Relaxed structures from a DFT study of EtI adsorbed on Ru(0001), with a quarter layer of O in hcp hollows (2×2)

They can include metastable forms and reference structures, such as a clean host or a free molecule. Learned potentials proposed many of the starting structures, and made any amorphous part.

A slab (C2H5IO4Ru64), relaxed in r2SCAN+rVV10 with the first 32 atoms held:
76
Lattice="10.788 0 0 -5.394 9.3427 0 0 0 28" pbc="T T F"
Ru 0 1.557 5
Ru 2.697 1.557 5
Ru 5.394 1.557 5
Ru 8.091 1.557 5
Ru -1.349 3.893 5
Ru 1.349 3.893 5
Ru 4.045 3.893 5
Ru 6.743 3.893 5
Ru -2.697 6.229 5
Ru 0 6.229 5
Ru 2.697 6.229 5
Ru 5.394 6.229 5
Ru -4.045 8.564 5
Ru -1.349 8.564 5
Ru 1.349 8.564 5
Ru 4.045 8.564 5
Ru 1.349 0.779 7.126
Ru 4.045 0.779 7.126
Ru 6.743 0.779 7.126
Ru 9.44 0.779 7.126
Ru 0 3.114 7.126
Ru 2.697 3.114 7.126
Ru 5.394 3.114 7.126
Ru 8.091 3.114 7.126
Ru -1.349 5.45 7.126
Ru 1.349 5.45 7.126
Ru 4.045 5.45 7.126
Ru 6.743 5.45 7.126
Ru -2.697 7.786 7.126
Ru 0 7.786 7.126
Ru 2.697 7.786 7.126
Ru 5.394 7.786 7.126
Ru 0.009 1.554 9.215
Ru 5.402 1.553 9.215
Ru -2.69 6.225 9.214
Ru 2.705 6.224 9.214
Ru 2.703 1.529 9.275
Ru 8.096 1.528 9.268
Ru -1.321 3.902 9.272
Ru 1.324 3.908 9.264
Ru 4.071 3.902 9.276
Ru 6.719 3.908 9.269
Ru 0.006 6.199 9.27
Ru 5.4 6.199 9.274
Ru -4.017 8.574 9.275
Ru -1.373 8.58 9.269
Ru 1.377 8.575 9.268
Ru 4.022 8.578 9.266
Ru 2.698 3.119 11.32
Ru 8.091 3.114 11.265
Ru 0 7.785 11.264
Ru 5.393 7.786 11.266
Ru 1.429 0.715 11.36
Ru 3.981 0.724 11.358
Ru 6.83 0.727 11.36
Ru 9.36 0.733 11.358
Ru -0.01 3.199 11.354
Ru 5.409 3.2 11.355
Ru -1.263 5.402 11.361
Ru 1.27 5.418 11.35
Ru 4.138 5.411 11.36
Ru 6.668 5.405 11.364
Ru -2.695 7.87 11.363
Ru 2.697 7.876 11.358
O -0.004 1.544 12.488
O 5.415 1.545 12.5
O -2.687 6.222 12.499
O 2.708 6.236 12.497
I 2.826 2.949 14.025
H -0.368 3.67 14.135
H 1.576 5.283 14.296
C 1.483 4.422 14.955
C 0.082 3.897 15.104
H -0.53 4.674 15.575
H 0.04 3.001 15.723
H 1.985 4.616 15.901

A slab (C2H5IO4Ru64), relaxed in r2SCAN+rVV10 with the first 32 atoms held:
76
Lattice="10.788 0 0 -5.394 9.3427 0 0 0 28" pbc="T T F"
Ru 0 1.557 5
Ru 2.697 1.557 5
Ru 5.394 1.557 5
Ru 8.091 1.557 5
Ru -1.349 3.893 5
Ru 1.349 3.893 5
Ru 4.045 3.893 5
Ru 6.743 3.893 5
Ru -2.697 6.229 5
Ru 0 6.229 5
Ru 2.697 6.229 5
Ru 5.394 6.229 5
Ru -4.045 8.564 5
Ru -1.349 8.564 5
Ru 1.349 8.564 5
Ru 4.045 8.564 5
Ru 1.349 0.779 7.126
Ru 4.045 0.779 7.126
Ru 6.743 0.779 7.126
Ru 9.44 0.779 7.126
Ru 0 3.114 7.126
Ru 2.697 3.114 7.126
Ru 5.394 3.114 7.126
Ru 8.091 3.114 7.126
Ru -1.349 5.45 7.126
Ru 1.349 5.45 7.126
Ru 4.045 5.45 7.126
Ru 6.743 5.45 7.126
Ru -2.697 7.786 7.126
Ru 0 7.786 7.126
Ru 2.697 7.786 7.126
Ru 5.394 7.786 7.126
Ru 0.009 1.554 9.215
Ru 5.401 1.553 9.214
Ru -2.69 6.225 9.214
Ru 2.705 6.224 9.214
Ru 2.703 1.53 9.275
Ru 8.096 1.527 9.268
Ru -1.321 3.902 9.272
Ru 1.324 3.908 9.264
Ru 4.071 3.902 9.276
Ru 6.718 3.908 9.269
Ru 0.006 6.199 9.27
Ru 5.4 6.199 9.274
Ru -4.017 8.574 9.275
Ru -1.373 8.58 9.269
Ru 1.377 8.575 9.268
Ru 4.022 8.578 9.266
Ru 2.698 3.118 11.32
Ru 8.091 3.113 11.265
Ru 0 7.785 11.264
Ru 5.393 7.786 11.266
Ru 1.429 0.715 11.36
Ru 3.98 0.724 11.358
Ru 6.83 0.727 11.36
Ru 9.36 0.733 11.357
Ru -0.011 3.199 11.353
Ru 5.409 3.2 11.355
Ru -1.263 5.402 11.361
Ru 1.27 5.418 11.351
Ru 4.138 5.411 11.36
Ru 6.668 5.405 11.364
Ru -2.695 7.87 11.363
Ru 2.697 7.876 11.358
O -0.004 1.543 12.487
O 5.414 1.546 12.5
O -2.688 6.222 12.499
O 2.708 6.235 12.497
I 2.822 2.954 14.025
H -0.388 3.575 14.171
H 1.504 5.253 14.276
C 1.448 4.401 14.95
C 0.067 3.837 15.129
H -0.562 4.603 15.593
H 0.061 2.953 15.767
H 1.957 4.628 15.885

A slab (C2H5IO4Ru64), relaxed in r2SCAN+rVV10 with the first 32 atoms held:
76
Lattice="10.788 0 0 -5.394 9.3427 0 0 0 28" pbc="T T F"
Ru 0 1.557 5
Ru 2.697 1.557 5
Ru 5.394 1.557 5
Ru 8.091 1.557 5
Ru -1.349 3.893 5
Ru 1.349 3.893 5
Ru 4.045 3.893 5
Ru 6.743 3.893 5
Ru -2.697 6.229 5
Ru 0 6.229 5
Ru 2.697 6.229 5
Ru 5.394 6.229 5
Ru -4.045 8.564 5
Ru -1.349 8.564 5
Ru 1.349 8.564 5
Ru 4.045 8.564 5
Ru 1.349 0.779 7.126
Ru 4.045 0.779 7.126
Ru 6.743 0.779 7.126
Ru 9.44 0.779 7.126
Ru 0 3.114 7.126
Ru 2.697 3.114 7.126
Ru 5.394 3.114 7.126
Ru 8.091 3.114 7.126
Ru -1.349 5.45 7.126
Ru 1.349 5.45 7.126
Ru 4.045 5.45 7.126
Ru 6.743 5.45 7.126
Ru -2.697 7.786 7.126
Ru 0 7.786 7.126
Ru 2.697 7.786 7.126
Ru 5.394 7.786 7.126
Ru 0.009 1.554 9.215
Ru 5.402 1.553 9.215
Ru -2.69 6.225 9.213
Ru 2.705 6.223 9.215
Ru 2.702 1.529 9.274
Ru 8.096 1.527 9.269
Ru -1.321 3.903 9.271
Ru 1.323 3.908 9.263
Ru 4.073 3.903 9.273
Ru 6.718 3.908 9.268
Ru 0.005 6.2 9.27
Ru 5.4 6.199 9.274
Ru -4.017 8.574 9.275
Ru -1.373 8.578 9.268
Ru 1.377 8.575 9.269
Ru 4.022 8.578 9.267
Ru 2.7 3.113 11.316
Ru 8.092 3.114 11.264
Ru 0.001 7.785 11.264
Ru 5.393 7.786 11.267
Ru 1.428 0.718 11.361
Ru 3.98 0.723 11.355
Ru 6.83 0.728 11.362
Ru 9.361 0.735 11.361
Ru -0.011 3.199 11.351
Ru 5.41 3.2 11.354
Ru -1.263 5.401 11.361
Ru 1.27 5.418 11.35
Ru 4.138 5.412 11.361
Ru 6.668 5.406 11.363
Ru -2.695 7.872 11.363
Ru 2.697 7.876 11.36
O 5.413 1.547 12.502
O -0.001 1.552 12.497
O -2.688 6.223 12.498
O 2.702 6.233 12.497
I 2.862 3.018 14.015
H 1.217 5.077 14.34
H 0.285 3.551 14.386
C 1.128 4.097 14.805
C 1.163 4.124 16.31
H 1.13 3.122 16.736
H 2.049 4.636 16.686
H 0.284 4.67 16.666

A slab (C2H5IO4Ru64), relaxed in rev-vdW-DF2 with the first 32 atoms held:
76
Lattice="10.8452 0 0 -5.4226 9.3922 0 0 0 28.1484" pbc="T T F"
Ru 0 1.565 5.027
Ru 2.711 1.565 5.027
Ru 5.423 1.565 5.027
Ru 8.134 1.565 5.027
Ru -1.356 3.914 5.027
Ru 1.356 3.914 5.027
Ru 4.066 3.914 5.027
Ru 6.779 3.914 5.027
Ru -2.711 6.262 5.027
Ru 0 6.262 5.027
Ru 2.711 6.262 5.027
Ru 5.423 6.262 5.027
Ru -4.066 8.609 5.027
Ru -1.356 8.609 5.027
Ru 1.356 8.609 5.027
Ru 4.066 8.609 5.027
Ru 1.356 0.783 7.164
Ru 4.066 0.783 7.164
Ru 6.779 0.783 7.164
Ru 9.49 0.783 7.164
Ru 0 3.131 7.164
Ru 2.711 3.131 7.164
Ru 5.423 3.131 7.164
Ru 8.134 3.131 7.164
Ru -1.356 5.479 7.164
Ru 1.356 5.479 7.164
Ru 4.066 5.479 7.164
Ru 6.779 5.479 7.164
Ru -2.711 7.827 7.164
Ru 0 7.827 7.164
Ru 2.711 7.827 7.164
Ru 5.423 7.827 7.164
Ru 2.717 1.539 9.322
Ru 8.138 1.538 9.315
Ru 0.009 1.562 9.265
Ru 5.43 1.561 9.265
Ru -1.331 3.923 9.319
Ru 1.332 3.928 9.312
Ru 4.09 3.922 9.323
Ru 6.756 3.928 9.316
Ru 0.005 6.234 9.317
Ru 5.427 6.234 9.321
Ru -2.705 6.258 9.265
Ru 2.719 6.257 9.264
Ru -4.041 8.62 9.322
Ru -1.378 8.625 9.316
Ru 1.382 8.62 9.314
Ru 4.045 8.622 9.312
Ru 8.134 3.13 11.327
Ru 0 7.826 11.325
Ru 5.422 7.827 11.328
Ru 1.434 0.719 11.42
Ru 4.005 0.729 11.418
Ru 6.865 0.732 11.419
Ru 9.412 0.739 11.417
Ru 2.712 3.136 11.382
Ru -0.012 3.215 11.413
Ru 5.437 3.215 11.414
Ru -1.272 5.432 11.42
Ru 1.279 5.449 11.41
Ru 4.157 5.441 11.42
Ru 6.705 5.437 11.423
Ru -2.71 7.909 11.422
Ru 2.711 7.915 11.418
O -0.006 1.554 12.554
O 5.446 1.553 12.565
O -2.702 6.255 12.566
O 2.721 6.268 12.565
I 2.833 2.894 14.088
H -0.304 3.87 14.249
H 1.769 5.328 14.451
C 1.61 4.449 15.086
C 0.17 4.031 15.23
H -0.384 4.844 15.731
H 0.057 3.116 15.827
H 2.139 4.567 16.039

A slab (C2H5IO4Ru64), relaxed in vdW-DF2 with the first 32 atoms held:
76
Lattice="11.1785 0 0 -5.5893 9.6809 0 0 0 29.0136" pbc="T T F"
Ru 0 1.613 5.181
Ru 2.795 1.613 5.181
Ru 5.589 1.613 5.181
Ru 8.384 1.613 5.181
Ru -1.398 4.034 5.181
Ru 1.398 4.034 5.181
Ru 4.191 4.034 5.181
Ru 6.987 4.034 5.181
Ru -2.795 6.455 5.181
Ru 0 6.455 5.181
Ru 2.795 6.455 5.181
Ru 5.589 6.455 5.181
Ru -4.191 8.874 5.181
Ru -1.398 8.874 5.181
Ru 1.398 8.874 5.181
Ru 4.191 8.874 5.181
Ru 1.398 0.807 7.384
Ru 4.191 0.807 7.384
Ru 6.987 0.807 7.384
Ru 9.782 0.807 7.384
Ru 0 3.227 7.384
Ru 2.795 3.227 7.384
Ru 5.589 3.227 7.384
Ru 8.384 3.227 7.384
Ru -1.398 5.647 7.384
Ru 1.398 5.647 7.384
Ru 4.191 5.647 7.384
Ru 6.987 5.647 7.384
Ru -2.795 8.068 7.384
Ru 0 8.068 7.384
Ru 2.795 8.068 7.384
Ru 5.589 8.068 7.384
Ru 0.008 1.61 9.542
Ru 5.595 1.61 9.542
Ru -2.789 6.451 9.54
Ru 2.802 6.45 9.541
Ru 2.799 1.586 9.617
Ru 8.389 1.58 9.605
Ru -1.367 4.046 9.607
Ru 1.373 4.048 9.607
Ru 4.217 4.044 9.618
Ru 6.958 4.051 9.604
Ru 0.004 6.421 9.605
Ru 5.594 6.421 9.61
Ru -4.161 8.887 9.61
Ru -1.426 8.892 9.603
Ru 1.429 8.887 9.605
Ru 4.164 8.89 9.602
Ru 2.796 3.231 11.736
Ru 8.384 3.226 11.666
Ru 0 8.067 11.665
Ru 5.588 8.068 11.668
Ru 1.488 0.734 11.774
Ru 4.114 0.742 11.769
Ru 7.087 0.748 11.777
Ru 9.69 0.755 11.774
Ru -0.014 3.328 11.765
Ru 5.607 3.329 11.767
Ru -1.301 5.593 11.775
Ru 1.305 5.61 11.761
Ru 4.298 5.604 11.774
Ru 6.901 5.598 11.778
Ru -2.794 8.164 11.777
Ru 2.793 8.171 11.775
O -0.001 1.607 12.897
O 5.606 1.604 12.905
O -2.785 6.447 12.91
O 2.8 6.455 12.908
I 2.964 3.039 14.646
H -0.257 3.859 14.816
H 1.738 5.451 14.89
C 1.631 4.62 15.58
C 0.208 4.126 15.766
H -0.383 4.937 16.208
H 0.158 3.264 16.433
H 2.154 4.823 16.511
